Relaxed structures: In0.3125Ga0.6875As0.75Sb0.25/In0.125Al0.625Ga0.25As0.375Sb0.625 on InP(001)

Each layer is strained to the substrate's lattice, and an alloy is one quasirandom cell.

A superlattice of the two layers (Al15As29Ga22In11Sb19), relaxed in r2SCAN:
96
Lattice="8.3226 0 0 0 8.3226 0 0 0 36.1666" pbc="T T T"
Ga 0.063 4.282 0.57
Ga 4.09 4.254 0.553
Ga 4.143 8.228 0.591
In 8.306 8.203 0.675
As 2.091 4.18 1.995
As 2.204 8.296 2.047
Sb 6.221 4.266 2.106
As 6.085 8.209 2.106
In 2.127 2.06 3.616
In 2.203 6.241 3.614
In 6.196 1.968 3.697
Ga 6.084 6.353 3.688
Sb 8.237 6.381 5.147
As 0.021 1.896 5.193
As 4.142 2.052 5.321
As 4.22 6.284 5.287
In 8.308 4.061 6.609
Ga 4.18 4.174 6.595
Ga 4.16 0.006 6.772
Ga 0.003 0.055 6.831
As 2.093 0.012 8.203
As 6.233 0.024 8.22
Sb 2.179 4.165 8.249
Sb 6.145 4.151 8.271
Ga 2.125 1.976 9.707
Ga 6.205 1.988 9.722
Ga 6.218 6.345 9.697
Ga 2.109 6.361 9.689
As 0.001 2.108 11.036
As 0.011 6.222 11.02
As 4.168 2.007 11.13
As 4.155 6.315 11.119
Ga 0.064 4.173 12.413
Ga 4.101 4.152 12.408
Ga 4.18 0.007 12.586
In 8.282 8.315 12.61
As 2.096 4.127 13.832
As 2.188 0.034 13.974
Sb 6.225 4.221 13.955
As 6.114 8.269 14.118
In 2.195 6.216 15.421
In 2.119 2.1 15.556
Ga 6.112 6.296 15.562
In 6.221 2.042 15.694
Sb 8.273 6.262 17.024
As 4.2 6.241 17.115
As 0.054 2.058 17.197
As 4.126 2.087 17.262
Al 0.094 4.111 18.529
Al 0.025 0.046 18.605
Ga 4.111 4.205 18.558
Ga 4.148 8.285 18.58
As 2.077 4.218 19.983
As 2.076 8.285 19.989
As 6.263 8.273 19.97
Sb 6.273 4.188 20.057
Ga 2.069 2.088 21.288
Al 6.278 1.931 21.399
Al 2.065 6.259 21.458
Al 6.282 6.369 21.568
Sb 4.133 2.047 22.845
As 4.139 6.305 22.812
Sb 0.054 2.05 22.981
As 0.05 6.295 22.981
Al 0.021 4.278 24.429
In 4.165 4.272 24.445
Al 0.117 8.227 24.548
In 4.048 8.241 24.576
Sb 6.342 4.194 26.14
Sb 6.332 8.294 26.147
Sb 2.001 4.178 26.158
As 1.97 8.289 26.156
Ga 2.033 1.96 27.622
Al 2.042 6.359 27.646
Al 6.268 2.082 27.716
Al 6.273 6.242 27.773
Sb 0.029 2.037 29.327
Sb 4.114 2.035 29.25
Sb 0.046 6.278 29.334
Sb 4.113 6.284 29.261
Ga 4.022 4.167 30.782
Al 0.141 4.168 30.865
Ga 4.151 8.308 30.927
Al 0.001 8.303 30.992
Sb 6.205 4.188 32.25
As 2.109 4.186 32.338
As 2.09 8.294 32.347
As 6.227 8.26 32.352
Al 6.224 1.992 33.683
Ga 2.098 2.075 33.666
Al 2.105 6.245 33.791
Al 6.21 6.287 33.876
Sb 0.005 2.139 35.227
As 0.024 6.182 35.167
Sb 4.155 2.063 35.268
As 4.128 6.257 35.259
